Relaxed crystal structures

CsFeS2 (Immm), relaxed in r2SCAN+rVV10:
{"group": "Immm", "cell": {"a": 5.434, "b": 7.103, "c": 11.738}, "sites": [["Cs", "4i", 0, 0, 0.3306], ["Fe", "4e", 0.2487, 0, 0], ["S", "4g", 0, 0.2485, 0], ["S", "4j", 0.5, 0, 0.1504]]}

CsMnS2 (I-42d), relaxed in r2SCAN+rVV10:
{"group": "I-42d", "cell": {"a": 7.341, "c": 8.397}, "sites": [["Cs", "4b", 0, 0, 0.5], ["Mn", "4a", 0, 0, 0], ["S", "8d", 0.1179, 0.25, 0.125]]}

CoFeS4 (P21/c), relaxed in r2SCAN+rVV10:
{"group": "P2_1/c", "cell": {"a": 5.428, "b": 5.453, "c": 5.461, "beta": 89.69}, "sites": [["Co", "2a", 0, 0, 0], ["Fe", "2d", 0.5, 0, 0.5], ["S", "4e", 0.3906, 0.3839, 0.3842], ["S", "4e", 0.1164, 0.61, 0.892]]}

CoFe2S6 (Pnnm), relaxed in r2SCAN+rVV10:
{"group": "Pnnm", "cell": {"a": 4.455, "b": 5.393, "c": 10.221}, "sites": [["Co", "2a", 0, 0, 0], ["Fe", "4e", 0, 0, 0.3334], ["S", "4g", 0.2018, 0.3808, 0], ["S", "8h", 0.1951, 0.3788, 0.3298]]}

NiFe2S6 (Pnnm), relaxed in r2SCAN+rVV10:
{"group": "Pnnm", "cell": {"a": 4.477, "b": 5.473, "c": 10.286}, "sites": [["Ni", "2a", 0, 0, 0], ["Fe", "4e", 0, 0, 0.3326], ["S", "4g", 0.2025, 0.3905, 0], ["S", "8h", 0.1891, 0.3791, 0.3282]]}

CoFe2S6 (P21), relaxed in r2SCAN+rVV10:
{"group": "P2_1", "cell": {"a": 5.58, "b": 5.397, "c": 8.172, "beta": 94.1}, "sites": [["Co", "2a", 0.9176, 0, 0.8306], ["Fe", "2a", 0.5816, -0.0004, 0.1671], ["Fe", "2a", 0.252, 0.0043, 0.5011], ["S", "2a", 0.0496, 0.3788, 0.8945], ["S", "2a", 0.7103, 0.3798, 0.235], ["S", "2a", 0.384, 0.3817, 0.5681], ["S", "2a", 0.784, 0.6183, 0.7643], ["S", "2a", 0.4535, 0.622, 0.0986], ["S", "2a", 0.1178, 0.6255, 0.44]]}

CoFe2S6 (P-1), relaxed in r2SCAN+rVV10:
{"group": "P-1", "cell": {"a": 5.586, "b": 6.379, "c": 7.796, "alpha": 69.58, "beta": 79.11, "gamma": 71.17}, "sites": [["Co", "1a", 0, 0, 0], ["Co", "1b", 0, 0, 0.5], ["Fe", "2i", 0.6644, 0.6649, 0.3335], ["Fe", "2i", 0.6654, 0.6691, 0.8327], ["S", "2i", 0.0073, 0.1905, 0.1869], ["S", "2i", 0.6682, 0.8516, 0.5268], ["S", "2i", 0.3398, 0.5191, 0.8621], ["S", "2i", 0.0748, 0.6457, 0.2323], ["S", "2i", 0.7395, 0.3228, 0.5586], ["S", "2i", 0.4115, 0.9876, 0.8913]]}

CoFe2S6 (P21), relaxed in r2SCAN+rVV10:
{"group": "P2_1", "cell": {"a": 6.372, "b": 4.455, "c": 8.698, "beta": 84.13}, "sites": [["Co", "2a", 0.9191, 0, 0.8315], ["Fe", "2a", 0.5806, 0.0019, 0.1683], ["Fe", "2a", 0.2507, 0.0031, 0.4993], ["S", "2a", 0.1729, 0.1991, 0.9545], ["S", "2a", 0.8295, 0.1982, 0.298], ["S", "2a", 0.5048, 0.2022, 0.6261], ["S", "2a", 0.6659, 0.799, 0.7068], ["S", "2a", 0.3335, 0.8064, 0.0353], ["S", "2a", 0.9925, 0.8079, 0.3785]]}

CoFeS4 (P21/c), relaxed in r2SCAN+rVV10:
{"group": "P2_1/c", "cell": {"a": 6.871, "b": 4.47, "c": 6.398, "beta": 122.65}, "sites": [["Co", "2a", 0, 0, 0], ["Fe", "2b", 0.5, 0, 0], ["S", "4e", 0.1954, 0.1981, 0.3779], ["S", "4e", 0.6845, 0.1938, 0.3816]]}
